Relaxed structures from a DFT study of Ta at the (10-11)[1-210] symmetric tilt grain boundary in hcp Ru

They can include metastable forms and reference structures, such as a clean host or a free molecule. Learned potentials proposed many of the starting structures, and made any amorphous part.

A periodic cell (Ru139Ta), relaxed in r2SCAN with the first 20 atoms held:
140
Lattice="6.7603 -4.8633 0 6.7603 4.8633 0 0 0 28.8611" pbc="T T T"
Ru 6.084 -2.667 0
Ru 8.788 -2.667 0
Ru 2.028 -0.428 0
Ru 4.732 -0.428 0
Ru 7.436 -0.428 0
Ru 10.14 -0.428 0
Ru 12.844 -0.428 0
Ru 4.732 2.196 0
Ru 7.436 2.196 0
Ru 10.14 2.196 0
Ru 7.436 -4.095 1.885
Ru 3.38 0.768 1.885
Ru 6.084 0.768 1.885
Ru 8.788 0.768 1.885
Ru 11.492 0.768 1.885
Ru 7.436 -4.095 26.977
Ru 3.38 0.768 26.977
Ru 6.084 0.768 26.977
Ru 8.788 0.768 26.977
Ru 11.492 0.768 26.977
Ru 4.73 -1.518 2.275
Ru 7.435 -1.518 2.275
Ru 10.139 -1.518 2.275
Ru 6.083 3.345 2.275
Ru 8.786 3.345 2.275
Ru 6.083 -3.008 3.972
Ru 8.788 -3.008 3.971
Ru 4.732 1.854 3.971
Ru 7.435 1.854 3.971
Ru 10.139 1.855 3.971
Ru 0.674 -0.391 4.293
Ru 3.379 -0.392 4.293
Ru 6.083 -0.392 4.292
Ru 8.787 -0.392 4.293
Ru 11.492 -0.391 4.293
Ru 4.733 -1.881 6.01
Ru 7.434 -1.881 6.01
Ru 10.139 -1.88 6.011
Ru 6.083 2.983 6.01
Ru 8.787 2.984 6.011
Ru 6.082 -4.124 6.357
Ru 2.025 0.742 6.357
Ru 4.73 0.741 6.357
Ru 7.434 0.741 6.357
Ru 10.139 0.742 6.356
Ru 3.377 -0.751 8.06
Ru 6.083 -0.755 8.062
Ru 8.789 -0.751 8.06
Ru 11.491 -0.754 8.058
Ru 7.435 4.109 8.058
Ru 4.728 -2.996 8.405
Ru 7.435 -2.996 8.405
Ru 3.378 1.869 8.401
Ru 6.082 1.868 8.405
Ru 8.785 1.869 8.401
Ru 2.033 0.379 10.118
Ru 4.731 0.382 10.112
Ru 7.433 0.382 10.111
Ru 10.131 0.379 10.118
Ru 12.842 0.372 10.13
Ru 3.38 -1.872 10.445
Ru 8.783 -1.873 10.445
Ru 4.726 2.994 10.448
Ru 7.437 2.994 10.448
Ru 6.081 -1.871 10.451
Ru 4.731 -3.37 12.138
Ru 7.434 -3.369 12.139
Ru 6.082 1.49 12.145
Ru 3.373 1.511 12.157
Ru 8.791 1.51 12.157
Ru 2.027 -0.783 12.533
Ru 4.712 -0.763 12.51
Ru 7.45 -0.762 12.509
Ru 10.135 -0.783 12.533
Ru 6.081 4.086 12.54
Ru 3.349 -2.216 14.431
Ta 6.082 -2.214 14.431
Ru 8.814 -2.217 14.431
Ru 0.679 0.385 14.43
Ru 3.386 0.393 14.43
Ru 6.081 0.433 14.431
Ru 8.776 0.393 14.43
Ru 11.483 0.385 14.431
Ru 4.736 2.638 14.431
Ru 7.427 2.638 14.431
Ru 2.026 -0.784 16.328
Ru 10.134 -0.783 16.328
Ru 6.08 4.086 16.322
Ru 4.711 -0.763 16.352
Ru 7.449 -0.762 16.352
Ru 4.73 -3.369 16.723
Ru 7.433 -3.368 16.722
Ru 3.373 1.511 16.704
Ru 6.082 1.49 16.717
Ru 8.791 1.511 16.704
Ru 3.38 -1.872 18.417
Ru 6.081 -1.871 18.41
Ru 8.783 -1.873 18.417
Ru 4.725 2.994 18.413
Ru 7.436 2.994 18.413
Ru 2.032 0.378 18.743
Ru 4.731 0.381 18.75
Ru 7.432 0.381 18.75
Ru 10.13 0.379 18.743
Ru 12.841 0.372 18.731
Ru 4.728 -2.997 20.456
Ru 7.434 -2.997 20.456
Ru 3.378 1.867 20.46
Ru 6.081 1.866 20.456
Ru 8.785 1.867 20.46
Ru 3.376 -0.752 20.802
Ru 6.082 -0.756 20.8
Ru 8.788 -0.752 20.802
Ru 11.49 -0.755 20.803
Ru 7.434 4.108 20.804
Ru 6.082 -4.124 22.504
Ru 2.026 0.743 22.504
Ru 4.73 0.741 22.504
Ru 7.435 0.741 22.504
Ru 10.139 0.742 22.505
Ru 4.733 -1.88 22.852
Ru 7.434 -1.88 22.852
Ru 10.139 -1.879 22.851
Ru 6.083 2.984 22.852
Ru 8.787 2.985 22.851
Ru 0.675 -0.391 24.569
Ru 3.379 -0.391 24.569
Ru 6.083 -0.392 24.57
Ru 8.787 -0.391 24.569
Ru 11.492 -0.391 24.569
Ru 6.083 -3.008 24.889
Ru 8.788 -3.009 24.891
Ru 4.731 1.854 24.891
Ru 7.435 1.854 24.891
Ru 10.139 1.855 24.891
Ru 4.73 -1.519 26.587
Ru 7.435 -1.519 26.586
Ru 10.139 -1.519 26.587
Ru 6.083 3.344 26.587
Ru 8.786 3.344 26.587

A periodic cell (Ru139Ta), relaxed in r2SCAN with the first 20 atoms held:
140
Lattice="6.7603 -4.8633 0 6.7603 4.8633 0 0 0 28.8611" pbc="T T T"
Ru 6.084 -2.667 0
Ru 8.788 -2.667 0
Ru 2.028 -0.428 0
Ru 4.732 -0.428 0
Ru 7.436 -0.428 0
Ru 10.14 -0.428 0
Ru 12.844 -0.428 0
Ru 4.732 2.196 0
Ru 7.436 2.196 0
Ru 10.14 2.196 0
Ru 7.436 -4.095 1.885
Ru 3.38 0.768 1.885
Ru 6.084 0.768 1.885
Ru 8.788 0.768 1.885
Ru 11.492 0.768 1.885
Ru 7.436 -4.095 26.977
Ru 3.38 0.768 26.977
Ru 6.084 0.768 26.977
Ru 8.788 0.768 26.977
Ru 11.492 0.768 26.977
Ru 4.731 -1.518 2.275
Ru 7.435 -1.519 2.275
Ru 10.138 -1.518 2.275
Ru 6.083 3.346 2.275
Ru 8.787 3.345 2.275
Ru 6.085 -3.009 3.969
Ru 8.786 -3.009 3.969
Ru 4.731 1.855 3.973
Ru 7.436 1.856 3.972
Ru 10.14 1.855 3.972
Ru 0.675 -0.392 4.292
Ru 3.378 -0.389 4.293
Ru 6.082 -0.392 4.294
Ru 8.788 -0.392 4.294
Ru 11.492 -0.389 4.293
Ru 4.728 -1.877 6.011
Ru 7.435 -1.879 6.015
Ru 10.142 -1.877 6.012
Ru 6.083 2.983 6.008
Ru 8.787 2.983 6.008
Ru 6.081 -4.121 6.358
Ru 2.027 0.743 6.358
Ru 4.73 0.743 6.354
Ru 7.434 0.742 6.359
Ru 10.138 0.742 6.354
Ru 6.087 -0.748 8.047
Ru 8.783 -0.748 8.046
Ru 3.385 -0.752 8.062
Ru 11.485 -0.751 8.062
Ru 7.435 4.107 8.068
Ru 4.734 -2.994 8.401
Ru 7.434 -2.995 8.418
Ru 3.374 1.869 8.401
Ru 6.08 1.868 8.408
Ru 8.787 1.868 8.408
Ru 2.03 0.36 10.105
Ru 4.721 0.388 10.129
Ru 7.434 0.365 10.132
Ru 10.148 0.388 10.129
Ru 12.838 0.36 10.104
Ru 6.064 -1.853 10.435
Ru 8.804 -1.852 10.435
Ru 3.374 -1.872 10.456
Ru 4.734 2.991 10.455
Ru 7.434 2.998 10.452
Ru 6.087 1.495 12.145
Ru 8.782 1.495 12.145
Ru 4.708 -3.36 12.169
Ta 7.434 -3.337 12.194
Ru 3.401 1.504 12.169
Ru 4.737 -0.786 12.547
Ru 10.129 -0.786 12.547
Ru 7.433 -0.731 12.547
Ru 2.049 -0.817 12.553
Ru 6.058 4.046 12.553
Ru 3.368 0.398 14.436
Ru 6.078 0.413 14.44
Ru 8.789 0.413 14.44
Ru 11.499 0.399 14.436
Ru 7.434 2.659 14.405
Ru 3.391 -2.223 14.455
Ru 6.069 -2.21 14.475
Ru 8.799 -2.21 14.475
Ru 0.673 0.392 14.464
Ru 4.716 2.641 14.454
Ru 2.028 -0.785 16.347
Ru 4.725 -0.775 16.333
Ru 7.433 -0.779 16.326
Ru 10.141 -0.775 16.333
Ru 6.078 4.079 16.347
Ru 4.73 -3.362 16.712
Ru 7.434 -3.354 16.721
Ru 3.378 1.501 16.712
Ru 6.083 1.504 16.721
Ru 8.786 1.504 16.721
Ru 3.378 -1.868 18.415
Ru 6.08 -1.868 18.417
Ru 8.787 -1.868 18.417
Ru 4.729 2.995 18.415
Ru 7.434 2.992 18.42
Ru 2.025 0.376 18.743
Ru 4.731 0.38 18.739
Ru 7.434 0.376 18.74
Ru 10.136 0.38 18.739
Ru 12.843 0.376 18.743
Ru 4.73 -2.999 20.457
Ru 7.434 -2.996 20.458
Ru 3.377 1.864 20.457
Ru 6.081 1.865 20.458
Ru 8.786 1.866 20.458
Ru 3.378 -0.755 20.803
Ru 6.082 -0.755 20.803
Ru 8.788 -0.755 20.803
Ru 11.49 -0.755 20.803
Ru 7.434 4.108 20.804
Ru 6.083 -4.122 22.505
Ru 2.026 0.741 22.505
Ru 4.73 0.741 22.505
Ru 7.435 0.741 22.505
Ru 10.139 0.741 22.505
Ru 4.732 -1.879 22.852
Ru 7.436 -1.879 22.852
Ru 10.139 -1.879 22.852
Ru 6.083 2.984 22.852
Ru 8.788 2.984 22.852
Ru 0.675 -0.392 24.569
Ru 3.379 -0.392 24.569
Ru 6.083 -0.391 24.569
Ru 8.787 -0.391 24.569
Ru 11.491 -0.392 24.569
Ru 6.083 -3.009 24.89
Ru 8.788 -3.009 24.89
Ru 4.731 1.854 24.891
Ru 7.435 1.855 24.891
Ru 10.139 1.854 24.891
Ru 4.731 -1.52 26.587
Ru 7.435 -1.52 26.587
Ru 10.139 -1.52 26.587
Ru 6.083 3.344 26.587
Ru 8.787 3.344 26.587

A periodic cell (Ru139Ta), relaxed in r2SCAN with the first 20 atoms held:
140
Lattice="6.7603 -4.8633 0 6.7603 4.8633 0 0 0 28.8611" pbc="T T T"
Ru 6.084 -2.667 0
Ru 8.788 -2.667 0
Ru 2.028 -0.428 0
Ru 4.732 -0.428 0
Ru 7.436 -0.428 0
Ru 10.14 -0.428 0
Ru 12.844 -0.428 0
Ru 4.732 2.196 0
Ru 7.436 2.196 0
Ru 10.14 2.196 0
Ru 7.436 -4.095 1.885
Ru 3.38 0.768 1.885
Ru 6.084 0.768 1.885
Ru 8.788 0.768 1.885
Ru 11.492 0.768 1.885
Ru 7.436 -4.095 26.977
Ru 3.38 0.768 26.977
Ru 6.084 0.768 26.977
Ru 8.788 0.768 26.977
Ru 11.492 0.768 26.977
Ru 4.73 -1.518 2.275
Ru 7.435 -1.517 2.276
Ru 10.139 -1.518 2.275
Ru 6.083 3.345 2.275
Ru 8.787 3.345 2.275
Ru 6.084 -3.008 3.971
Ru 8.788 -3.008 3.971
Ru 4.732 1.855 3.972
Ru 7.436 1.854 3.972
Ru 10.139 1.855 3.972
Ru 0.675 -0.391 4.292
Ru 3.379 -0.391 4.293
Ru 6.085 -0.392 4.293
Ru 8.786 -0.392 4.293
Ru 11.492 -0.391 4.293
Ru 4.732 -1.881 6.01
Ru 7.435 -1.879 6.014
Ru 10.139 -1.881 6.01
Ru 6.082 2.984 6.009
Ru 8.788 2.984 6.009
Ru 6.082 -4.124 6.355
Ru 2.026 0.739 6.355
Ru 4.727 0.742 6.358
Ru 7.434 0.741 6.358
Ru 10.142 0.741 6.358
Ru 3.38 -0.759 8.059
Ru 6.081 -0.751 8.059
Ru 8.789 -0.752 8.059
Ru 11.491 -0.759 8.059
Ru 7.435 4.106 8.065
Ru 4.728 -3.002 8.401
Ru 7.434 -3.004 8.411
Ru 3.38 1.861 8.401
Ru 6.078 1.874 8.401
Ru 8.791 1.874 8.401
Ru 2.025 0.371 10.129
Ru 4.736 0.382 10.135
Ru 7.435 0.391 10.11
Ru 10.132 0.382 10.135
Ru 12.844 0.371 10.129
Ru 3.386 -1.865 10.442
Ru 6.062 -1.876 10.436
Ru 8.806 -1.876 10.436
Ru 4.721 2.999 10.442
Ru 7.434 2.978 10.463
Ru 4.737 -3.357 12.153
Ru 7.435 -3.405 12.151
Ru 3.372 1.507 12.154
Ru 6.063 1.523 12.159
Ru 8.806 1.523 12.159
Ru 4.698 -0.786 12.536
Ta 7.433 -0.818 12.528
Ru 10.168 -0.786 12.536
Ru 2.021 -0.782 12.555
Ru 6.085 4.081 12.555
Ru 3.378 -2.205 14.436
Ru 0.673 0.406 14.443
Ru 3.382 0.412 14.434
Ru 11.485 0.413 14.434
Ru 7.434 2.646 14.449
Ru 4.729 2.659 14.434
Ru 6.079 -2.227 14.484
Ru 8.79 -2.227 14.484
Ru 6.078 0.424 14.452
Ru 8.789 0.425 14.452
Ru 2.026 -0.775 16.329
Ru 4.727 -0.775 16.334
Ru 7.432 -0.781 16.319
Ru 10.138 -0.775 16.334
Ru 6.079 4.089 16.329
Ru 4.725 -3.355 16.719
Ru 7.434 -3.357 16.711
Ru 3.382 1.509 16.719
Ru 6.085 1.513 16.73
Ru 8.783 1.513 16.73
Ru 3.38 -1.864 18.42
Ru 6.081 -1.865 18.417
Ru 8.787 -1.865 18.417
Ru 4.727 3 18.42
Ru 7.434 2.996 18.414
Ru 2.026 0.379 18.742
Ru 4.728 0.383 18.74
Ru 7.434 0.38 18.738
Ru 10.139 0.383 18.74
Ru 12.841 0.379 18.741
Ru 4.73 -2.993 20.457
Ru 7.433 -2.996 20.457
Ru 3.377 1.87 20.457
Ru 6.081 1.869 20.457
Ru 8.786 1.869 20.457
Ru 3.378 -0.751 20.803
Ru 6.084 -0.751 20.805
Ru 8.785 -0.751 20.805
Ru 11.491 -0.752 20.803
Ru 7.434 4.111 20.802
Ru 6.083 -4.119 22.505
Ru 2.026 0.744 22.505
Ru 4.73 0.744 22.505
Ru 7.434 0.744 22.505
Ru 10.138 0.744 22.505
Ru 4.731 -1.877 22.852
Ru 7.435 -1.876 22.851
Ru 10.14 -1.877 22.852
Ru 6.083 2.987 22.852
Ru 8.787 2.987 22.852
Ru 0.675 -0.389 24.57
Ru 3.379 -0.389 24.569
Ru 6.084 -0.39 24.569
Ru 8.787 -0.39 24.569
Ru 11.492 -0.39 24.569
Ru 6.083 -3.008 24.891
Ru 8.787 -3.008 24.891
Ru 4.731 1.856 24.89
Ru 7.435 1.857 24.89
Ru 10.139 1.856 24.89
Ru 4.731 -1.519 26.587
Ru 7.435 -1.519 26.587
Ru 10.139 -1.519 26.587
Ru 6.083 3.345 26.587
Ru 8.787 3.345 26.587

A periodic cell (Ru139Ta), relaxed in r2SCAN with the first 20 atoms held:
140
Lattice="6.7603 -4.8633 0 6.7603 4.8633 0 0 0 28.8611" pbc="T T T"
Ru 6.084 -2.667 0
Ru 8.788 -2.667 0
Ru 2.028 -0.428 0
Ru 4.732 -0.428 0
Ru 7.436 -0.428 0
Ru 10.14 -0.428 0
Ru 12.844 -0.428 0
Ru 4.732 2.196 0
Ru 7.436 2.196 0
Ru 10.14 2.196 0
Ru 7.436 -4.095 1.885
Ru 3.38 0.768 1.885
Ru 6.084 0.768 1.885
Ru 8.788 0.768 1.885
Ru 11.492 0.768 1.885
Ru 7.436 -4.095 26.977
Ru 3.38 0.768 26.977
Ru 6.084 0.768 26.977
Ru 8.788 0.768 26.977
Ru 11.492 0.768 26.977
Ru 4.73 -1.518 2.275
Ru 7.434 -1.517 2.276
Ru 10.139 -1.518 2.275
Ru 6.082 3.345 2.274
Ru 8.787 3.344 2.274
Ru 6.083 -3.009 3.97
Ru 8.788 -3.009 3.97
Ru 4.731 1.855 3.971
Ru 7.435 1.856 3.97
Ru 10.139 1.855 3.971
Ru 0.675 -0.39 4.294
Ru 3.379 -0.391 4.293
Ru 6.083 -0.392 4.292
Ru 8.787 -0.392 4.292
Ru 11.491 -0.392 4.293
Ru 4.731 -1.879 6.012
Ru 7.435 -1.882 6.011
Ru 10.139 -1.879 6.012
Ru 6.083 2.984 6.01
Ru 8.786 2.984 6.01
Ru 6.083 -4.123 6.355
Ru 2.024 0.74 6.355
Ru 4.73 0.741 6.357
Ru 7.434 0.742 6.356
Ru 10.137 0.741 6.357
Ru 3.377 -0.754 8.057
Ru 6.082 -0.753 8.055
Ru 8.787 -0.753 8.055
Ru 11.492 -0.753 8.057
Ru 7.435 4.111 8.062
Ru 4.727 -2.995 8.405
Ru 7.433 -2.993 8.406
Ru 3.38 1.869 8.405
Ru 6.081 1.865 8.402
Ru 8.786 1.865 8.402
Ru 2.027 0.381 10.122
Ru 4.73 0.376 10.119
Ru 7.433 0.378 10.127
Ru 10.137 0.376 10.119
Ru 12.84 0.381 10.122
Ru 3.377 -1.875 10.445
Ru 6.073 -1.857 10.438
Ru 8.793 -1.857 10.438
Ru 4.729 2.988 10.445
Ru 7.433 2.99 10.457
Ru 4.734 -3.365 12.148
Ru 7.434 -3.35 12.123
Ru 3.373 1.498 12.148
Ru 6.081 1.497 12.152
Ru 8.786 1.497 12.152
Ru 2.06 -0.799 12.51
Ru 4.729 -0.781 12.528
Ru 7.432 -0.79 12.546
Ru 10.136 -0.781 12.529
Ru 6.044 4.064 12.511
Ru 3.366 -2.195 14.431
Ru 6.07 -2.188 14.431
Ru 8.796 -2.188 14.43
Ta 0.673 0.421 14.43
Ru 3.404 0.414 14.43
Ru 6.083 0.414 14.43
Ru 8.782 0.414 14.43
Ru 11.461 0.414 14.431
Ru 7.433 2.615 14.43
Ru 4.739 2.668 14.431
Ru 4.728 -0.782 16.333
Ru 7.432 -0.789 16.315
Ru 10.135 -0.781 16.333
Ru 2.059 -0.799 16.351
Ru 6.044 4.064 16.351
Ru 4.733 -3.364 16.713
Ru 7.433 -3.349 16.738
Ru 3.373 1.499 16.713
Ru 6.081 1.497 16.709
Ru 8.785 1.497 16.708
Ru 3.376 -1.875 18.416
Ru 6.073 -1.857 18.423
Ru 8.792 -1.856 18.423
Ru 4.729 2.988 18.416
Ru 7.433 2.991 18.404
Ru 2.026 0.381 18.739
Ru 4.729 0.376 18.742
Ru 7.432 0.377 18.734
Ru 10.136 0.376 18.742
Ru 12.839 0.381 18.738
Ru 4.726 -2.996 20.456
Ru 7.433 -2.994 20.455
Ru 3.379 1.867 20.456
Ru 6.08 1.863 20.459
Ru 8.785 1.863 20.459
Ru 3.377 -0.754 20.804
Ru 6.081 -0.753 20.807
Ru 8.786 -0.753 20.807
Ru 11.491 -0.754 20.804
Ru 7.434 4.11 20.8
Ru 6.083 -4.123 22.506
Ru 2.025 0.741 22.506
Ru 4.73 0.742 22.504
Ru 7.434 0.742 22.506
Ru 10.138 0.742 22.504
Ru 4.731 -1.878 22.85
Ru 10.139 -1.878 22.849
Ru 7.435 -1.881 22.851
Ru 6.083 2.985 22.852
Ru 8.786 2.984 22.852
Ru 0.675 -0.39 24.568
Ru 3.379 -0.391 24.569
Ru 6.083 -0.392 24.57
Ru 8.787 -0.392 24.57
Ru 11.491 -0.391 24.569
Ru 6.082 -3.009 24.892
Ru 8.788 -3.009 24.892
Ru 4.731 1.854 24.891
Ru 7.435 1.855 24.891
Ru 10.139 1.854 24.89
Ru 4.73 -1.519 26.587
Ru 7.435 -1.518 26.586
Ru 10.139 -1.519 26.587
Ru 6.082 3.344 26.587
Ru 8.787 3.343 26.588

A slab (Ru139Ta), relaxed in r2SCAN with the first 20 atoms held:
140
Lattice="6.7603 -4.8633 0 6.7603 4.8633 0 0 0 39.89" pbc="T T F"
Ru 7.432 -4.081 17.035
Ru 3.376 0.782 17.035
Ru 6.08 0.782 17.035
Ru 8.784 0.782 17.035
Ru 11.488 0.782 17.035
Ru 6.08 -2.662 18.92
Ru 8.784 -2.662 18.92
Ru 2.024 -0.418 18.92
Ru 4.728 -0.418 18.92
Ru 7.432 -0.418 18.92
Ru 10.136 -0.418 18.92
Ru 12.84 -0.418 18.92
Ru 4.728 2.201 18.92
Ru 7.432 2.201 18.92
Ru 10.136 2.201 18.92
Ru 7.432 -4.086 20.806
Ru 3.376 0.777 20.806
Ru 6.08 0.777 20.806
Ru 8.784 0.777 20.806
Ru 11.488 0.777 20.806
Ru 2.023 -0.718 6.503
Ru 4.727 -0.718 6.503
Ru 7.431 -0.718 6.503
Ru 10.135 -0.718 6.503
Ru 6.079 4.146 6.503
Ru 4.726 -3.375 6.783
Ru 7.43 -3.375 6.783
Ru 3.374 1.488 6.783
Ru 6.078 1.488 6.783
Ru 8.782 1.488 6.783
Ru 3.374 -1.84 8.44
Ru 6.078 -1.84 8.44
Ru 8.782 -1.84 8.44
Ru 4.726 3.023 8.44
Ru 7.43 3.023 8.44
Ru 2.021 0.397 8.765
Ru 4.725 0.397 8.765
Ru 7.429 0.397 8.765
Ru 10.133 0.397 8.765
Ru 12.837 0.397 8.765
Ru 4.726 -2.985 10.515
Ru 7.43 -2.984 10.515
Ru 3.374 1.879 10.515
Ru 6.078 1.879 10.515
Ru 8.782 1.879 10.515
Ru 3.375 -0.741 10.854
Ru 6.079 -0.741 10.854
Ru 8.783 -0.741 10.854
Ru 11.487 -0.741 10.854
Ru 7.431 4.122 10.854
Ru 6.079 -4.108 12.553
Ru 2.023 0.755 12.553
Ru 4.727 0.755 12.553
Ru 7.431 0.755 12.553
Ru 10.135 0.755 12.553
Ru 4.727 -1.865 12.904
Ru 7.431 -1.865 12.903
Ru 10.135 -1.865 12.903
Ru 6.079 2.999 12.904
Ru 8.783 2.999 12.904
Ru 0.671 -0.38 14.626
Ru 3.375 -0.38 14.626
Ru 6.079 -0.38 14.626
Ru 8.783 -0.38 14.626
Ru 11.487 -0.38 14.626
Ru 6.08 -2.997 14.941
Ru 8.784 -2.997 14.941
Ru 4.727 1.867 14.942
Ru 7.432 1.867 14.942
Ru 10.136 1.867 14.942
Ru 4.727 -1.507 16.642
Ru 7.431 -1.508 16.642
Ru 10.135 -1.507 16.642
Ru 6.079 3.356 16.642
Ru 8.783 3.356 16.642
Ru 4.728 -1.509 21.198
Ru 7.432 -1.51 21.198
Ru 10.135 -1.509 21.198
Ru 6.08 3.354 21.198
Ru 8.783 3.354 21.198
Ru 6.082 -3.001 22.895
Ru 8.783 -3.001 22.895
Ru 4.729 1.864 22.897
Ru 7.432 1.863 22.897
Ru 10.136 1.864 22.897
Ru 0.672 -0.385 23.218
Ru 3.375 -0.382 23.218
Ru 6.079 -0.384 23.219
Ru 8.784 -0.384 23.219
Ru 11.489 -0.382 23.218
Ru 4.726 -1.869 24.94
Ru 7.432 -1.871 24.943
Ru 10.138 -1.869 24.94
Ru 6.079 2.992 24.938
Ru 8.784 2.992 24.938
Ru 6.078 -4.112 25.284
Ru 7.431 0.75 25.285
Ru 2.025 0.751 25.284
Ru 4.728 0.751 25.28
Ru 10.135 0.751 25.28
Ru 3.381 -0.741 26.991
Ru 6.084 -0.736 26.979
Ru 8.78 -0.736 26.979
Ru 11.483 -0.741 26.991
Ru 7.432 4.115 26.999
Ru 4.732 -2.989 27.333
Ru 7.431 -2.988 27.346
Ru 3.371 1.874 27.333
Ru 6.079 1.874 27.34
Ru 8.784 1.874 27.34
Ru 2.029 0.368 29.027
Ru 12.835 0.368 29.026
Ru 4.722 0.387 29.05
Ru 7.432 0.364 29.051
Ru 10.142 0.387 29.05
Ru 3.375 -1.869 29.388
Ru 6.062 -1.848 29.37
Ru 8.801 -1.848 29.37
Ru 4.728 2.994 29.388
Ru 7.431 3.001 29.386
Ru 6.085 1.505 31.133
Ru 8.776 1.505 31.133
Ru 4.7 -3.357 31.158
Ta 7.431 -3.351 31.181
Ru 3.401 1.506 31.158
Ru 2.041 -0.749 31.463
Ru 4.742 -0.749 31.47
Ru 7.432 -0.692 31.474
Ru 10.121 -0.748 31.47
Ru 6.062 4.114 31.462
Ru 3.373 -2.273 33.139
Ru 4.73 2.589 33.139
Ru 7.431 2.63 33.115
Ru 6.043 -2.261 33.176
Ru 8.82 -2.261 33.176
Ru 3.383 0.383 33.405
Ru 6.092 0.398 33.405
Ru 8.773 0.399 33.405
Ru 11.483 0.383 33.405
Ru 0.673 0.37 33.458

A slab (Ru139Ta), relaxed in r2SCAN with the first 20 atoms held:
140
Lattice="6.7603 -4.8633 0 6.7603 4.8633 0 0 0 39.89" pbc="T T F"
Ru 7.432 -4.081 17.035
Ru 3.376 0.782 17.035
Ru 6.08 0.782 17.035
Ru 8.784 0.782 17.035
Ru 11.488 0.782 17.035
Ru 6.08 -2.662 18.92
Ru 8.784 -2.662 18.92
Ru 2.024 -0.418 18.92
Ru 4.728 -0.418 18.92
Ru 7.432 -0.418 18.92
Ru 10.136 -0.418 18.92
Ru 12.84 -0.418 18.92
Ru 4.728 2.201 18.92
Ru 7.432 2.201 18.92
Ru 10.136 2.201 18.92
Ru 7.432 -4.086 20.806
Ru 3.376 0.777 20.806
Ru 6.08 0.777 20.806
Ru 8.784 0.777 20.806
Ru 11.488 0.777 20.806
Ru 2.025 -0.713 6.504
Ru 4.729 -0.713 6.504
Ru 7.433 -0.713 6.504
Ru 10.137 -0.713 6.504
Ru 6.081 4.15 6.504
Ru 4.728 -3.371 6.784
Ru 7.432 -3.371 6.784
Ru 3.376 1.492 6.784
Ru 6.08 1.493 6.784
Ru 8.784 1.492 6.784
Ru 3.376 -1.836 8.441
Ru 6.08 -1.836 8.441
Ru 8.784 -1.836 8.441
Ru 4.728 3.027 8.441
Ru 7.432 3.027 8.441
Ru 2.023 0.401 8.765
Ru 4.727 0.401 8.765
Ru 7.431 0.401 8.765
Ru 10.135 0.401 8.765
Ru 12.839 0.401 8.765
Ru 4.728 -2.981 10.516
Ru 7.432 -2.981 10.516
Ru 3.376 1.882 10.516
Ru 6.08 1.882 10.516
Ru 8.784 1.882 10.516
Ru 3.377 -0.737 10.855
Ru 6.081 -0.737 10.855
Ru 8.785 -0.737 10.855
Ru 11.489 -0.737 10.855
Ru 7.433 4.126 10.855
Ru 6.081 -4.105 12.553
Ru 2.025 0.758 12.553
Ru 4.729 0.758 12.553
Ru 7.433 0.758 12.553
Ru 10.137 0.758 12.553
Ru 4.728 -1.862 12.904
Ru 7.432 -1.862 12.904
Ru 10.137 -1.862 12.904
Ru 6.08 3.001 12.904
Ru 8.784 3.001 12.904
Ru 0.672 -0.378 14.626
Ru 3.376 -0.378 14.626
Ru 6.08 -0.378 14.626
Ru 8.784 -0.378 14.626
Ru 11.488 -0.378 14.626
Ru 6.08 -2.995 14.942
Ru 8.785 -2.995 14.942
Ru 4.728 1.869 14.942
Ru 7.432 1.869 14.942
Ru 10.137 1.869 14.942
Ru 4.728 -1.507 16.642
Ru 7.432 -1.507 16.642
Ru 10.136 -1.507 16.642
Ru 6.08 3.357 16.642
Ru 8.784 3.357 16.642
Ru 4.727 -1.509 21.198
Ru 7.431 -1.507 21.199
Ru 10.136 -1.509 21.198
Ru 6.079 3.355 21.197
Ru 8.783 3.355 21.198
Ru 6.08 -2.998 22.896
Ru 8.784 -2.998 22.896
Ru 4.728 1.865 22.898
Ru 7.432 1.863 22.898
Ru 10.136 1.865 22.898
Ru 0.671 -0.38 23.217
Ru 3.374 -0.381 23.218
Ru 6.08 -0.382 23.217
Ru 8.782 -0.382 23.217
Ru 11.488 -0.381 23.218
Ru 4.727 -1.867 24.938
Ru 7.431 -1.867 24.942
Ru 10.135 -1.867 24.938
Ru 6.079 2.997 24.936
Ru 8.783 2.997 24.936
Ru 6.078 -4.112 25.281
Ru 2.023 0.751 25.281
Ru 4.724 0.755 25.285
Ru 7.43 0.753 25.284
Ru 10.138 0.755 25.285
Ru 3.375 -0.743 26.991
Ru 6.078 -0.735 26.991
Ru 8.783 -0.735 26.991
Ru 11.487 -0.743 26.991
Ru 7.431 4.122 26.997
Ru 4.726 -2.99 27.333
Ru 7.431 -2.993 27.344
Ru 3.375 1.873 27.334
Ru 6.072 1.886 27.33
Ru 8.789 1.887 27.33
Ru 2.022 0.38 29.049
Ru 4.735 0.382 29.044
Ru 7.43 0.393 29.027
Ru 10.126 0.381 29.045
Ru 12.839 0.38 29.048
Ru 3.379 -1.856 29.375
Ru 6.06 -1.869 29.374
Ru 8.799 -1.868 29.374
Ru 4.721 3.007 29.375
Ru 7.43 2.992 29.393
Ru 7.43 -3.382 31.15
Ru 4.731 -3.334 31.143
Ru 3.367 1.529 31.143
Ru 6.063 1.54 31.139
Ru 8.796 1.54 31.139
Ru 2.014 -0.716 31.469
Ru 4.691 -0.717 31.452
Ta 7.43 -0.729 31.48
Ru 10.169 -0.718 31.451
Ru 6.085 4.147 31.469
Ru 3.369 -2.229 33.118
Ru 4.732 2.633 33.118
Ru 7.431 2.573 33.121
Ru 6.056 -2.271 33.152
Ru 8.802 -2.27 33.151
Ru 0.67 0.397 33.408
Ru 3.38 0.394 33.404
Ru 6.073 0.4 33.444
Ru 8.792 0.399 33.444
Ru 11.482 0.394 33.404
